Relaxed structures from a DFT study of one V atom on free-standing graphene with a divacancy rebuilt as three pentagons and three heptagons

They can include metastable forms and reference structures, such as a clean host or a free molecule. Learned potentials proposed many of the starting structures, and made any amorphous part.

A slab (C70V, net moment 1 μB), relaxed in r2SCAN+rVV10:
71
Lattice="14.7285 0 0 -7.3642 12.7552 0 0 0 14" pbc="T T F"
C 14.706 0.032 6.231
C 8.492 9.375 6.237
C -4.991 10.085 6.22
C 7.185 10.052 6.236
C -4.932 11.553 6.233
C 1.486 0.012 6.271
C 3.757 0.702 6.318
C 6.214 0.71 6.318
C 8.704 0.711 6.306
C 11.248 0.723 6.293
C 2.443 1.219 6.318
C 13.974 1.302 6.27
C 4.973 1.411 6.325
C 7.449 1.415 6.314
C 9.952 1.418 6.297
C 12.467 1.502 6.279
C -0.172 2.708 6.281
C 2.365 2.657 6.316
C 4.908 2.809 6.325
C 7.39 2.835 6.313
C 9.846 2.846 6.293
C 12.248 2.902 6.276
C 1.113 3.373 6.297
C 3.619 3.431 6.321
C 6.141 3.53 6.319
C -1.275 3.598 6.276
C 8.607 3.553 6.302
C 11.029 3.596 6.283
C 1.159 4.844 6.297
C 3.627 4.865 6.317
C 6.123 4.943 6.315
C -1.266 5 6.279
C 8.583 4.982 6.297
C 11.012 5.024 6.28
C -0.025 5.65 6.287
C 2.395 5.571 6.309
C 4.863 5.603 6.318
C -2.494 5.729 6.277
C 7.35 5.677 6.305
C 9.784 5.738 6.284
C 2.413 7.011 6.311
C 4.865 7.024 6.319
C -0.018 7.076 6.289
C 7.342 7.103 6.301
C -2.498 7.15 6.273
C 9.765 7.176 6.277
C 3.64 7.728 6.319
C -1.242 7.812 6.279
C 1.213 7.771 6.302
C 6.093 7.756 6.311
C -3.733 7.885 6.267
C 8.527 7.895 6.284
C -1.227 9.227 6.283
C 1.235 9.201 6.305
C 3.653 9.153 6.32
C 6.075 9.154 6.302
C -3.736 9.317 6.258
C -2.457 9.947 6.274
C 0.021 9.923 6.297
C 2.475 9.908 6.314
C 4.874 9.853 6.313
C 5.079 11.249 6.31
C 0.079 11.344 6.303
C 2.579 11.336 6.309
C -2.399 11.354 6.293
C 6.603 11.476 6.276
C 1.336 12.045 6.306
C 3.876 12.034 6.306
C -3.601 12.069 6.295
C -1.152 12.053 6.307
V 8.234 11.234 7.78

A slab (C70V, net moment 1 μB), relaxed in r2SCAN+rVV10:
71
Lattice="14.7285 0 0 -7.3642 12.7552 0 0 0 14" pbc="T T F"
C 14.727 0 5.99
C 1.475 0 6.246
C 3.743 0.7 6.242
C 6.207 0.707 6.243
C 8.695 0.709 6.237
C 11.236 0.721 6.235
C 2.436 1.222 6.235
C 13.988 1.278 6.247
C 4.96 1.408 6.246
C 7.439 1.411 6.24
C 9.944 1.417 6.236
C 12.451 1.5 6.234
C -0.162 2.722 6.237
C 2.369 2.662 6.241
C 4.903 2.807 6.249
C 7.385 2.834 6.243
C 9.844 2.844 6.239
C 12.248 2.893 6.243
C 1.119 3.384 6.242
C 3.617 3.434 6.25
C -1.268 3.593 6.245
C 8.602 3.553 6.242
C 11.027 3.593 6.244
C -1.263 5.001 6.25
C 8.58 4.979 6.247
C 11.011 5.023 6.245
C -2.494 5.73 6.246
C 9.785 5.738 6.244
C -2.5 7.149 6.243
C 9.765 7.177 6.242
C -1.241 7.813 6.246
C -3.736 7.886 6.239
C 8.527 7.905 6.249
C -1.226 9.227 6.244
C -3.747 9.322 6.237
C 8.483 9.371 6.243
C -2.462 9.949 6.24
C 0.02 9.922 6.248
C -4.996 10.093 6.234
C -2.405 11.348 6.243
C 0.075 11.344 6.243
C 2.58 11.338 6.249
C -4.929 11.534 6.233
C -1.158 12.049 6.243
C 1.331 12.047 6.242
C 3.872 12.033 6.243
C -3.621 12.055 6.241
C 6.138 3.528 6.25
C 1.163 4.851 6.252
C 3.628 4.87 6.26
C 6.124 4.942 6.259
C 2.401 5.578 6.261
C 4.865 5.606 6.268
C -0.023 5.651 6.252
C 7.349 5.674 6.257
C 2.421 7.017 6.269
C 4.871 7.026 6.279
C -0.016 7.081 6.253
C 7.341 7.104 6.262
C 3.647 7.732 6.279
C 1.216 7.776 6.261
C 6.101 7.755 6.277
C 1.238 9.202 6.258
C 3.663 9.162 6.278
C 6.097 9.162 6.274
C 2.48 9.911 6.263
C 4.884 9.862 6.274
C 7.202 10.034 6.252
C 5.086 11.255 6.252
C 6.624 11.476 6.258
V 0 0.003 8.01

A slab (C70V, net moment 1 μB), relaxed in r2SCAN+rVV10:
71
Lattice="14.7285 0 0 -7.3642 12.7552 0 0 0 14" pbc="T T F"
C 0.021 0.04 6.112
C 1.487 0.009 6.119
C 3.747 0.698 6.123
C 6.208 0.707 6.124
C 8.701 0.71 6.122
C 11.245 0.72 6.115
C 2.43 1.21 6.122
C -0.739 1.294 6.119
C 4.962 1.405 6.123
C 7.44 1.413 6.123
C 9.946 1.418 6.121
C 12.477 1.497 6.118
C -0.17 2.711 6.122
C 2.362 2.655 6.12
C 4.904 2.805 6.121
C 7.386 2.831 6.122
C 9.845 2.845 6.123
C 12.252 2.895 6.122
C 1.115 3.375 6.12
C 3.614 3.429 6.119
C 6.136 3.523 6.12
C -1.272 3.596 6.123
C 8.605 3.551 6.123
C 11.031 3.592 6.123
C 1.16 4.845 6.119
C 3.624 4.86 6.115
C 6.121 4.939 6.115
C -1.266 5.001 6.123
C 8.583 4.978 6.122
C 11.011 5.021 6.124
C 2.395 5.57 6.115
C 4.862 5.598 6.111
C -2.494 5.731 6.124
C -0.026 5.651 6.121
C 7.348 5.671 6.116
C 9.784 5.736 6.123
C 2.414 7.011 6.111
C 4.868 7.017 6.101
C -0.019 7.077 6.12
C 7.339 7.097 6.109
C -2.499 7.151 6.123
C 9.764 7.178 6.121
C 3.64 7.726 6.101
C 6.096 7.735 6.096
C -1.244 7.813 6.122
C 1.214 7.772 6.115
C -3.738 7.891 6.122
C 8.53 7.907 6.113
C 3.648 9.149 6.096
C -1.23 9.229 6.123
C 1.235 9.201 6.115
C 6.09 9.152 6.062
C -3.748 9.324 6.121
C 8.5 9.37 6.106
C -2.462 9.95 6.123
C 0.017 9.923 6.121
C 2.474 9.906 6.108
C 4.878 9.851 6.061
C -5.002 10.1 6.115
C 7.199 10.051 6.066
C 0.073 11.343 6.123
C 2.58 11.342 6.113
C 5.102 11.262 6.066
C -2.407 11.351 6.123
C 6.62 11.47 6.096
C -4.945 11.555 6.118
C -1.16 12.048 6.124
C 1.331 12.046 6.121
C 3.862 12.048 6.106
C -3.622 12.06 6.122
V 6.035 10.457 7.939

A slab (C70V, net moment 1 μB), relaxed in r2SCAN+rVV10:
71
Lattice="14.7285 0 0 -7.3642 12.7552 0 0 0 14" pbc="T T F"
C 0.038 0.003 6.23
C 11.235 0.713 6.234
C 12.476 1.506 6.237
C 5.105 11.248 6.235
C 3.863 12.034 6.22
C 1.502 0.001 6.268
C 3.752 0.696 6.273
C 6.207 0.705 6.277
C 8.695 0.71 6.272
C 2.43 1.207 6.275
C -0.728 1.298 6.275
C 4.962 1.405 6.279
C 7.44 1.413 6.28
C 9.937 1.422 6.279
C -0.164 2.731 6.307
C 2.365 2.652 6.289
C 4.904 2.804 6.289
C 7.386 2.83 6.291
C 9.843 2.844 6.296
C 12.253 2.916 6.302
C 1.118 3.381 6.303
C 3.615 3.427 6.293
C 6.136 3.524 6.296
C -1.27 3.607 6.31
C 8.604 3.551 6.299
C 11.033 3.6 6.309
C 1.162 4.853 6.306
C 3.626 4.861 6.302
C 6.122 4.937 6.308
C -1.266 5.014 6.317
C 8.582 4.98 6.31
C 11.013 5.029 6.316
C 2.398 5.575 6.302
C 4.863 5.596 6.308
C -2.494 5.738 6.317
C -0.023 5.657 6.311
C 7.349 5.671 6.314
C 9.784 5.742 6.314
C 2.419 7.014 6.3
C 4.87 7.017 6.312
C -0.015 7.085 6.303
C 7.341 7.099 6.319
C -2.501 7.159 6.31
C 9.761 7.181 6.313
C 3.648 7.725 6.303
C 6.098 7.742 6.319
C -1.242 7.819 6.301
C 1.217 7.775 6.295
C -3.738 7.895 6.307
C 8.525 7.905 6.316
C 6.092 9.149 6.314
C -1.229 9.232 6.289
C 1.239 9.203 6.282
C 3.666 9.154 6.291
C -3.75 9.329 6.296
C 8.481 9.377 6.313
C 4.887 9.838 6.293
C 0.021 9.924 6.279
C 2.477 9.908 6.273
C -2.461 9.951 6.287
C 7.197 10.03 6.315
C -5.001 10.105 6.295
C 0.075 11.343 6.272
C 2.57 11.331 6.257
C -2.403 11.351 6.278
C -4.935 11.549 6.279
C 6.631 11.461 6.271
C 1.329 12.045 6.264
C -3.613 12.06 6.275
C -1.158 12.05 6.275
V 12.98 0.008 7.781

A slab (C70V, net moment 4 μB), relaxed in r2SCAN+rVV10:
71
Lattice="14.7285 0 0 -7.3642 12.7552 0 0 0 14" pbc="T T F"
C 14.703 0.037 6.232
C 8.49 9.378 6.236
C -4.993 10.088 6.221
C 7.183 10.057 6.239
C -4.935 11.557 6.235
C 1.484 0.017 6.271
C 3.755 0.706 6.319
C 6.212 0.714 6.319
C 8.702 0.715 6.307
C 11.246 0.727 6.293
C 2.44 1.223 6.319
C 13.972 1.306 6.27
C 4.971 1.415 6.326
C 7.446 1.419 6.314
C 9.949 1.422 6.297
C 12.464 1.506 6.279
C -0.175 2.712 6.281
C 2.363 2.661 6.316
C 4.906 2.813 6.326
C 7.388 2.839 6.313
C 9.843 2.85 6.293
C 12.245 2.906 6.276
C 1.11 3.377 6.298
C 3.616 3.435 6.321
C 6.139 3.534 6.319
C -1.278 3.602 6.276
C 8.605 3.557 6.301
C 11.026 3.6 6.282
C 1.156 4.848 6.299
C 3.625 4.869 6.318
C 6.12 4.947 6.315
C -1.269 5.004 6.28
C 8.58 4.987 6.295
C 11.01 5.028 6.28
C 2.392 5.575 6.311
C 4.86 5.607 6.319
C -2.496 5.733 6.277
C -0.027 5.653 6.289
C 7.347 5.681 6.304
C 9.781 5.742 6.283
C 2.41 7.014 6.313
C 4.863 7.028 6.32
C -0.02 7.08 6.291
C 7.34 7.108 6.3
C -2.5 7.154 6.274
C 9.762 7.18 6.275
C 3.638 7.732 6.321
C -1.245 7.816 6.281
C 1.211 7.775 6.304
C 6.09 7.76 6.313
C -3.735 7.889 6.266
C 8.525 7.899 6.282
C -1.23 9.231 6.284
C 1.232 9.205 6.306
C 3.651 9.157 6.322
C 6.073 9.158 6.306
C -3.738 9.321 6.259
C 0.019 9.927 6.298
C 2.473 9.912 6.315
C 4.871 9.857 6.316
C -2.459 9.951 6.276
C 0.077 11.348 6.304
C 2.577 11.34 6.31
C 5.077 11.253 6.311
C -2.401 11.358 6.295
C 6.6 11.481 6.276
C 1.333 12.049 6.307
C 3.874 12.038 6.307
C -3.604 12.073 6.297
C -1.154 12.056 6.308
V 8.23 11.242 7.779
